Relaxed crystal structures

SmErO3 (Pnma), relaxed in r2SCAN+rVV10:
{"group": "Pnma", "cell": {"a": 5.959, "b": 8.319, "c": 5.684}, "sites": [["Sm", "4c", 0.0567, 0.25, 0.4806], ["Er", "4a", 0, 0, 0], ["O", "4c", 0.4334, 0.25, 0.6394], ["O", "8d", 0.1915, 0.5736, 0.6881]]}

KTaO3 (Pm-3m), relaxed in r2SCAN+rVV10:
{"group": "Pm-3m", "cell": {"a": 3.982}, "sites": [["K", "1a", 0, 0, 0], ["Ta", "1b", 0.5, 0.5, 0.5], ["O", "3c", 0, 0.5, 0.5]]}

LaGaO3 (R-3c), relaxed in r2SCAN+rVV10:
{"group": "R-3c", "cell": {"a": 5.524, "c": 13.318}, "sites": [["La", "6a", 0, 0, 0.25], ["Ga", "6b", 0, 0, 0], ["O", "18e", 0.4379, 0, 0.25]]}

LiVO3 (C2/c), relaxed in r2SCAN+rVV10:
{"group": "C2/c", "cell": {"a": 10.201, "b": 8.231, "c": 5.813, "beta": 111.46}, "sites": [["Li", "4e", 0, 0.0772, 0.25], ["Li", "4e", 0, 0.7164, 0.25], ["V", "8f", 0.2169, 0.4036, 0.2404], ["O", "8f", 0.1093, 0.1137, 0.6597], ["O", "8f", 0.1471, 0.471, 0.9257], ["O", "8f", 0.1503, 0.2223, 0.2246]]}

LiAsO3 (C2/c), relaxed in r2SCAN+rVV10:
{"group": "C2/c", "cell": {"a": 10.042, "b": 9.198, "c": 5.204, "beta": 109.54}, "sites": [["Li", "4e", 0, 0.1006, 0.25], ["Li", "4e", 0, 0.7833, 0.25], ["As", "8f", 0.2078, 0.4036, 0.2385], ["O", "8f", 0.1288, 0.249, 0.1261], ["O", "8f", 0.119, 0.083, 0.6416], ["O", "8f", 0.1365, 0.4624, 0.4868]]}

LiAsO3 (C2/c), relaxed in r2SCAN:
{"group": "C2/c", "cell": {"a": 10.152, "b": 9.321, "c": 5.234, "beta": 110.28}, "sites": [["Li", "4e", 0, 0.1065, 0.25], ["Li", "4e", 0, 0.7872, 0.25], ["As", "8f", 0.208, 0.4043, 0.2366], ["O", "8f", 0.1282, 0.2518, 0.1261], ["O", "8f", 0.1197, 0.0838, 0.6411], ["O", "8f", 0.1379, 0.4652, 0.481]]}

NdBO3 (P-1), relaxed in r2SCAN+rVV10:
{"group": "P-1", "cell": {"a": 6.273, "b": 6.581, "c": 6.553, "alpha": 94.03, "beta": 108.91, "gamma": 108.7}, "sites": [["Nd", "2i", 0.0757, 0.3614, 0.277], ["Nd", "2i", 0.4302, 0.2093, 0.8065], ["B", "2i", 0.0307, 0.7934, 0.244], ["B", "2i", 0.508, 0.2797, 0.2769], ["O", "2i", 0.0067, 0.015, 0.7542], ["O", "2i", 0.0862, 0.356, 0.6489], ["O", "2i", 0.1479, 0.7229, 0.1256], ["O", "2i", 0.3702, 0.8285, 0.8015], ["O", "2i", 0.3826, 0.3813, 0.1282], ["O", "2i", 0.4998, 0.2892, 0.4812]]}

DyGaO3 (Pnma), relaxed in r2SCAN+rVV10:
{"group": "Pnma", "cell": {"a": 5.522, "b": 7.536, "c": 5.239}, "sites": [["Dy", "4c", 0.067, 0.25, 0.4817], ["Ga", "4a", 0, 0, 0], ["O", "4c", 0.4654, 0.25, 0.6067], ["O", "8d", 0.1968, 0.5547, 0.6946]]}

PbTeO3 (P41), relaxed in r2SCAN+rVV10:
{"group": "P4_1", "cell": {"a": 5.307, "c": 11.865}, "sites": [["Pb", "4a", 0.2449, 0.2519, 0], ["Te", "4a", 0.2536, 0.2552, 0.4853], ["O", "4a", 0.0182, 0.6084, 0.3353], ["O", "4a", 0.0648, 0.8823, 0.9495], ["O", "4a", 0.1277, 0.4783, 0.5936]]}

SrZrO3 (Cmcm), relaxed in r2SCAN+rVV10:
{"group": "Cmcm", "cell": {"a": 8.151, "b": 8.254, "c": 8.217}, "sites": [["Sr", "4c", 0, 0.0065, 0.25], ["Sr", "4c", 0, 0.5115, 0.25], ["Zr", "8d", 0.25, 0.25, 0], ["O", "8e", 0.2092, 0, 0], ["O", "8f", 0, 0.2876, 0.0459], ["O", "8g", 0.2021, 0.7456, 0.25]]}

PbTiO3 (Pm-3m), relaxed in r2SCAN+rVV10:
{"group": "Pm-3m", "cell": {"a": 3.925}, "sites": [["Pb", "1a", 0, 0, 0], ["Ti", "1b", 0.5, 0.5, 0.5], ["O", "3c", 0, 0.5, 0.5]]}

BaPbO3 (Imma), relaxed in r2SCAN+rVV10:
{"group": "Imma", "cell": {"a": 6.026, "b": 8.507, "c": 6.106}, "sites": [["Ba", "4e", 0, 0.25, 0.4956], ["Pb", "4a", 0, 0, 0], ["O", "4e", 0, 0.25, 0.9345], ["O", "8g", 0.25, 0.0364, 0.25]]}
